Relaxed surfaces of Zr5CN4 (C2/m)

Miller indices refer to the conventional cell with roughly a = 10.8 Å, b = 3.3 Å, c = 8.0 Å, beta = 119.5°. A slab's termination, or an adsorbate's site, needn't be the most stable one. Unless it was free, the lattice is the bulk crystal's, which may come from another functional.

A (31-2) slab (5 C, 20 N and 25 Zr atoms), relaxed in r2SCAN:
50
Lattice="7.2932 0 0 0.0078 7.2916 0 0 0 24.265" pbc="T T F"
C 2.928 5.841 7.445
N 7.277 0.044 7.509
N 4.391 1.458 7.524
N 1.444 2.91 7.506
N 5.817 4.344 7.495
Zr 2.195 0.719 7.643
Zr 6.558 2.189 7.646
Zr 3.627 3.665 7.618
Zr 0.735 5.119 7.596
Zr 5.095 6.556 7.634
N 2.191 0.744 9.831
Zr 4.363 1.454 9.837
N 6.544 2.182 9.809
Zr 1.432 2.952 9.83
N 3.641 3.622 9.791
Zr 5.839 4.41 9.846
C 0.726 5.105 9.805
Zr 2.902 5.819 9.828
N 5.107 6.594 9.82
Zr 0.033 7.263 9.842
N 0.009 0.017 12.137
Zr 2.181 0.734 12.133
N 4.353 1.45 12.128
Zr 6.53 2.217 12.124
N 1.448 2.882 12.126
C 5.832 4.379 12.133
Zr 0.721 5.087 12.112
N 2.922 5.877 12.139
Zr 5.133 6.542 12.141
Zr 3.649 3.672 12.153
Zr 7.292 0.013 14.428
N 2.171 0.723 14.434
Zr 4.337 1.496 14.423
N 6.556 2.165 14.445
Zr 1.467 2.94 14.437
Zr 5.824 4.349 14.419
Zr 2.938 5.807 14.435
C 3.643 3.654 14.46
N 0.729 5.137 14.474
N 5.119 6.576 14.456
Zr 2.167 0.749 16.622
Zr 6.568 2.203 16.631
Zr 0.743 5.093 16.647
Zr 5.105 6.57 16.619
N 7.264 0.009 16.741
Zr 3.635 3.639 16.669
N 4.378 1.424 16.756
C 1.442 2.918 16.82
N 5.846 4.415 16.77
N 2.926 5.849 16.759

A (101) slab (5 C, 20 N and 25 Zr atoms), relaxed in r2SCAN:
50
Lattice="3.2637 0 0 0 16.3077 0 0 0 24.2878" pbc="T T F"
N 1.632 1.646 7.504
N 1.632 4.873 7.521
N 1.632 8.113 7.52
C 1.632 11.427 7.483
N 1.632 14.757 7.516
Zr 0 6.519 7.637
Zr 0 9.807 7.632
Zr 0 13.056 7.615
Zr 0 0.026 7.658
Zr 0 3.258 7.672
N 0 3.254 9.826
C 0 6.535 9.823
Zr 1.632 8.148 9.85
N 0 9.819 9.824
Zr 1.632 11.451 9.828
N 0 13.058 9.817
Zr 1.632 14.669 9.841
N 0 16.299 9.83
Zr 1.632 1.624 9.871
Zr 1.632 4.919 9.87
Zr 0 0.019 12.147
C 1.632 1.638 12.144
Zr 0 3.257 12.141
Zr 0 6.551 12.123
Zr 0 9.792 12.144
N 1.632 11.4 12.131
N 1.632 14.661 12.119
N 1.632 4.922 12.169
N 1.632 8.183 12.156
Zr 0 13.032 12.165
Zr 1.632 1.652 14.416
Zr 1.632 4.915 14.447
Zr 1.632 11.436 14.438
Zr 1.632 14.664 14.418
N 0 0.022 14.462
N 0 3.285 14.458
N 0 6.526 14.471
Zr 1.632 8.133 14.46
N 0 9.765 14.464
C 0 13.049 14.465
Zr 0 0.018 16.615
Zr 0 3.25 16.63
Zr 0 6.528 16.672
Zr 0 9.777 16.656
Zr 0 13.064 16.65
N 1.632 1.63 16.784
N 1.632 4.827 16.771
C 1.632 8.156 16.805
N 1.632 11.471 16.768
N 1.632 14.711 16.767

A (201) slab (4 C, 16 N and 20 Zr atoms), relaxed in r2SCAN with the first 14 atoms held:
40
Lattice="3.2637 0 0 1.6318 11.6481 0 0 0 27.6294" pbc="T T F"
N 3.264 11.393 11.684
Zr 1.632 9.81 12.072
N 3.264 8.208 12.355
Zr 1.632 6.629 12.679
N 3.264 5.051 13.004
Zr 1.632 3.449 13.287
N 3.264 1.866 13.675
Zr 1.632 0.211 13.954
C 1.632 10.285 14.293
Zr 3.264 8.711 14.632
N 1.632 7.056 14.911
Zr 3.264 5.473 15.299
N 1.632 3.871 15.582
Zr 3.264 2.292 15.907
Zr 1.632 8.793 7.627
C 3.264 7.299 7.824
Zr 1.632 5.704 8.307
N 3.264 4.078 8.49
Zr 1.632 2.553 8.914
N 3.264 0.941 9.145
Zr 3.264 11.052 9.449
N 1.632 9.388 9.753
Zr 3.264 7.815 10.097
N 1.632 6.183 10.42
Zr 3.264 4.562 10.781
C 1.632 2.971 11.046
Zr 3.264 1.39 11.434
N 1.632 0.718 16.256
Zr 1.632 10.754 16.51
N 3.264 9.174 16.899
Zr 1.632 7.532 17.148
C 3.264 5.926 17.57
N 3.264 2.645 18.141
Zr 1.632 4.313 18.066
Zr 1.632 1.086 18.38
N 1.632 11.216 18.842
Zr 3.264 9.618 18.983
N 1.632 8.146 19.42
Zr 3.264 6.428 19.72
N 1.632 5.174 19.948
